Relaxed structures from a DFT study of Rh(CH2CHCH2)(CO) adsorbed on Rh(211)

They can include metastable forms and reference structures, such as a clean host or a free molecule. Learned potentials proposed many of the starting structures, and made any amorphous part.

A slab (C4H5ORh73), relaxed in rev-vdW-DF2 with the first 36 atoms held:
83
Lattice="10.4379 0 0 -2.0876 10.227 0 0 0 25" pbc="T T F"
Rh 9.394 0.852 6
Rh 7.307 2.557 6
Rh 5.219 4.261 6
Rh 3.131 5.966 6
Rh 1.044 7.67 6
Rh -1.044 9.375 6
Rh 3.479 0 6.778
Rh 1.392 1.704 6.778
Rh -0.696 3.409 6.778
Rh 7.654 5.114 6.778
Rh 5.567 6.818 6.778
Rh 3.479 8.523 6.778
Rh 5.915 0.852 7.556
Rh 3.827 2.557 7.556
Rh 1.74 4.261 7.556
Rh -0.348 5.966 7.556
Rh 8.002 7.67 7.556
Rh 5.915 9.375 7.556
Rh 0 0 8.334
Rh 8.35 1.704 8.334
Rh 6.263 3.409 8.334
Rh 4.175 5.114 8.334
Rh 2.088 6.818 8.334
Rh 0 8.523 8.334
Rh 2.436 0.852 9.112
Rh 0.348 2.557 9.112
Rh 8.698 4.261 9.112
Rh 6.611 5.966 9.112
Rh 4.523 7.67 9.112
Rh 2.436 9.375 9.112
Rh 6.959 0 9.89
Rh 4.871 1.704 9.89
Rh 2.783 3.409 9.89
Rh 0.696 5.114 9.89
Rh -1.392 6.818 9.89
Rh 6.959 8.523 9.89
Rh 9.377 0.841 10.653
Rh 7.299 2.542 10.655
Rh 5.206 4.25 10.652
Rh 3.124 5.957 10.65
Rh 1.036 7.653 10.65
Rh -1.06 9.365 10.665
Rh 1.367 1.689 11.415
Rh 9.726 3.386 11.411
Rh 7.638 5.093 11.403
Rh 5.549 6.795 11.397
Rh 3.466 8.498 11.4
Rh 1.376 10.207 11.403
Rh 5.92 0.848 12.175
Rh 3.824 2.558 12.171
Rh 1.718 4.242 12.194
Rh -0.352 5.975 12.196
Rh 7.999 7.677 12.195
Rh 5.924 9.35 12.203
Rh 8.331 1.724 13.029
Rh 6.26 3.406 13.029
Rh 4.171 5.112 13.04
Rh 2.092 6.823 13.035
Rh 0.001 8.523 13.015
Rh -2.056 10.212 12.997
Rh 2.46 0.848 13.706
Rh 8.687 4.273 13.704
Rh 6.587 5.941 13.681
Rh 4.498 7.656 13.701
Rh 2.431 9.367 13.696
Rh 0.346 2.571 13.89
Rh 4.85 1.665 14.417
Rh 2.805 3.381 14.418
Rh 0.695 5.13 14.416
Rh 4.825 10.211 14.425
Rh 9.021 6.784 14.454
Rh 6.895 8.447 14.523
Rh 9.356 0.766 15.19
C -0.081 2.361 15.835
H -0.428 8.429 16.32
C -1.053 7.529 16.38
C 7.968 7.708 16.531
C 7.27 8.975 16.55
H 7.938 9.853 16.781
O 0.125 2.895 16.871
H -0.599 6.695 16.928
H 7.396 6.847 16.891
H 6.335 8.993 17.116

A slab (C4H5ORh73), relaxed in rev-vdW-DF2 with the first 36 atoms held:
83
Lattice="10.4379 0 0 -2.0876 10.227 0 0 0 25" pbc="T T F"
Rh 9.394 0.852 6
Rh 7.307 2.557 6
Rh 5.219 4.261 6
Rh 3.131 5.966 6
Rh 1.044 7.67 6
Rh -1.044 9.375 6
Rh 3.479 0 6.778
Rh 1.392 1.704 6.778
Rh -0.696 3.409 6.778
Rh 7.654 5.114 6.778
Rh 5.567 6.818 6.778
Rh 3.479 8.523 6.778
Rh 5.915 0.852 7.556
Rh 3.827 2.557 7.556
Rh 1.74 4.261 7.556
Rh -0.348 5.966 7.556
Rh 8.002 7.67 7.556
Rh 5.915 9.375 7.556
Rh 0 0 8.334
Rh 8.35 1.704 8.334
Rh 6.263 3.409 8.334
Rh 4.175 5.114 8.334
Rh 2.088 6.818 8.334
Rh 0 8.523 8.334
Rh 2.436 0.852 9.112
Rh 0.348 2.557 9.112
Rh 8.698 4.261 9.112
Rh 6.611 5.966 9.112
Rh 4.523 7.67 9.112
Rh 2.436 9.375 9.112
Rh 6.959 0 9.89
Rh 4.871 1.704 9.89
Rh 2.783 3.409 9.89
Rh 0.696 5.114 9.89
Rh -1.392 6.818 9.89
Rh 6.959 8.523 9.89
Rh 5.2 4.256 10.629
Rh 9.378 0.844 10.671
Rh 7.292 2.546 10.651
Rh 3.114 5.958 10.653
Rh 1.035 7.661 10.652
Rh -1.052 9.361 10.655
Rh 1.375 1.682 11.407
Rh 9.715 3.389 11.419
Rh 7.642 5.088 11.41
Rh 5.553 6.797 11.4
Rh 3.459 8.501 11.398
Rh 1.38 10.203 11.404
Rh 5.922 0.843 12.189
Rh 3.836 2.552 12.18
Rh 1.736 4.26 12.174
Rh -0.369 5.942 12.196
Rh 8.014 7.673 12.179
Rh 5.907 9.382 12.189
Rh 8.366 1.691 13.022
Rh 6.231 3.443 12.978
Rh 4.171 5.109 13.022
Rh 2.085 6.822 13.043
Rh 0.006 8.527 13.042
Rh 8.344 10.217 13.031
Rh 2.436 0.844 13.701
Rh 0.378 2.549 13.708
Rh 6.602 5.972 13.699
Rh 4.501 7.641 13.684
Rh 2.432 9.369 13.705
Rh 8.687 4.262 13.912
Rh 4.858 1.691 14.44
Rh 2.77 3.366 14.419
Rh 0.718 5.086 14.418
Rh 9.04 6.827 14.417
Rh 6.891 8.463 14.452
Rh 4.846 10.129 14.531
Rh 7.269 2.424 15.199
C 8.255 4.07 15.845
C 6.856 9.238 16.396
H 7.832 9.723 16.538
C 5.7 10.106 16.574
C 7.928 1.291 16.864
O 8.414 4.611 16.882
H 6.778 8.259 16.9
H 4.777 9.621 16.932
H 8.952 1.63 17.07
H 7.187 1.697 17.573

A slab (C4H5ORh73), relaxed in rev-vdW-DF2 with the first 36 atoms held:
83
Lattice="10.4379 0 0 -2.0876 10.227 0 0 0 25" pbc="T T F"
Rh 9.394 0.852 6
Rh 7.307 2.557 6
Rh 5.219 4.261 6
Rh 3.131 5.966 6
Rh 1.044 7.67 6
Rh -1.044 9.375 6
Rh 3.479 0 6.778
Rh 1.392 1.704 6.778
Rh -0.696 3.409 6.778
Rh 7.654 5.114 6.778
Rh 5.567 6.818 6.778
Rh 3.479 8.523 6.778
Rh 5.915 0.852 7.556
Rh 3.827 2.557 7.556
Rh 1.74 4.261 7.556
Rh -0.348 5.966 7.556
Rh 8.002 7.67 7.556
Rh 5.915 9.375 7.556
Rh 0 0 8.334
Rh 8.35 1.704 8.334
Rh 6.263 3.409 8.334
Rh 4.175 5.114 8.334
Rh 2.088 6.818 8.334
Rh 0 8.523 8.334
Rh 2.436 0.852 9.112
Rh 0.348 2.557 9.112
Rh 8.698 4.261 9.112
Rh 6.611 5.966 9.112
Rh 4.523 7.67 9.112
Rh 2.436 9.375 9.112
Rh 6.959 0 9.89
Rh 4.871 1.704 9.89
Rh 2.783 3.409 9.89
Rh 0.696 5.114 9.89
Rh -1.392 6.818 9.89
Rh 6.959 8.523 9.89
Rh 1.025 7.662 10.627
Rh 9.385 0.844 10.651
Rh 7.298 2.541 10.652
Rh 5.206 4.254 10.67
Rh 3.114 5.953 10.654
Rh -1.061 9.365 10.65
Rh 1.374 1.682 11.396
Rh 9.731 3.385 11.402
Rh 7.643 5.095 11.404
Rh 5.543 6.801 11.414
Rh 3.467 8.496 11.406
Rh 1.373 10.204 11.398
Rh 5.902 0.86 12.197
Rh 3.825 2.558 12.188
Rh 1.757 4.241 12.209
Rh -0.332 5.957 12.181
Rh 7.999 7.672 12.175
Rh 5.892 9.354 12.197
Rh 10.431 0.002 13.04
Rh 8.354 1.712 13.041
Rh 6.268 3.417 13.021
Rh 4.196 5.103 13.007
Rh 2.064 6.849 12.996
Rh -0.003 8.514 13.02
Rh 2.408 0.808 13.673
Rh 0.334 2.544 13.701
Rh 8.701 4.257 13.7
Rh 6.642 5.962 13.706
Rh 2.419 9.372 13.69
Rh 4.517 7.675 13.907
Rh 6.937 0.016 14.415
Rh 4.871 1.661 14.446
Rh 0.685 5.102 14.44
Rh 9.036 6.777 14.416
Rh 6.981 8.5 14.42
Rh 2.729 3.308 14.545
Rh 3.134 5.84 15.21
C 4.142 7.462 15.856
C 3.604 2.334 16.285
H 4.725 2.229 16.403
H 3.053 1.442 16.594
C 3.079 3.6 16.736
H 4.933 4.722 16.834
C 3.842 4.809 16.923
O 4.349 8.003 16.885
H 2.085 3.572 17.194
H 3.521 5.456 17.749

A slab (C4H5ORh73), relaxed in rev-vdW-DF2 with the first 36 atoms held:
83
Lattice="10.4379 0 0 -2.0876 10.227 0 0 0 25" pbc="T T F"
Rh 9.394 0.852 6
Rh 7.307 2.557 6
Rh 5.219 4.261 6
Rh 3.131 5.966 6
Rh 1.044 7.67 6
Rh -1.044 9.375 6
Rh 3.479 0 6.778
Rh 1.392 1.704 6.778
Rh -0.696 3.409 6.778
Rh 7.654 5.114 6.778
Rh 5.567 6.818 6.778
Rh 3.479 8.523 6.778
Rh 5.915 0.852 7.556
Rh 3.827 2.557 7.556
Rh 1.74 4.261 7.556
Rh -0.348 5.966 7.556
Rh 8.002 7.67 7.556
Rh 5.915 9.375 7.556
Rh 0 0 8.334
Rh 8.35 1.704 8.334
Rh 6.263 3.409 8.334
Rh 4.175 5.114 8.334
Rh 2.088 6.818 8.334
Rh 0 8.523 8.334
Rh 2.436 0.852 9.112
Rh 0.348 2.557 9.112
Rh 8.698 4.261 9.112
Rh 6.611 5.966 9.112
Rh 4.523 7.67 9.112
Rh 2.436 9.375 9.112
Rh 6.959 0 9.89
Rh 4.871 1.704 9.89
Rh 2.783 3.409 9.89
Rh 0.696 5.114 9.89
Rh -1.392 6.818 9.89
Rh 6.959 8.523 9.89
Rh 3.116 5.956 10.642
Rh 9.389 0.835 10.652
Rh 7.3 2.546 10.654
Rh 5.205 4.251 10.656
Rh 1.03 7.658 10.652
Rh -1.052 9.363 10.653
Rh 1.378 1.678 11.401
Rh 9.731 3.389 11.402
Rh 7.629 5.097 11.416
Rh 5.55 6.79 11.414
Rh 3.464 8.497 11.401
Rh 1.374 10.203 11.397
Rh 5.909 0.855 12.181
Rh 3.827 2.55 12.177
Rh 1.756 4.252 12.183
Rh -0.347 5.966 12.175
Rh 7.98 7.651 12.199
Rh 5.903 9.38 12.204
Rh 0.008 0.001 13.041
Rh 8.362 1.711 13.018
Rh 6.295 3.389 12.992
Rh 4.168 5.116 13.041
Rh 2.09 6.809 13.027
Rh 0 8.52 13.041
Rh 2.435 0.841 13.697
Rh 0.351 2.547 13.703
Rh 8.729 4.254 13.701
Rh 4.509 7.67 13.699
Rh 2.416 9.337 13.684
Rh 6.606 5.965 13.902
Rh 2.772 3.375 14.442
Rh 0.685 5.069 14.418
Rh -1.367 6.79 14.419
Rh 6.942 8.538 14.422
Rh 4.858 10.207 14.441
Rh 4.85 1.617 14.47
Rh 5.178 4.151 15.26
C 6.265 5.756 15.851
H 6.791 0.588 16.337
C 5.862 1.244 16.27
H 7.212 2.935 16.603
C 6.162 2.629 16.657
H 5.063 0.754 16.848
O 6.564 6.285 16.866
C 5.239 3.466 17.32
H 4.26 3.061 17.589
H 5.603 4.288 17.936
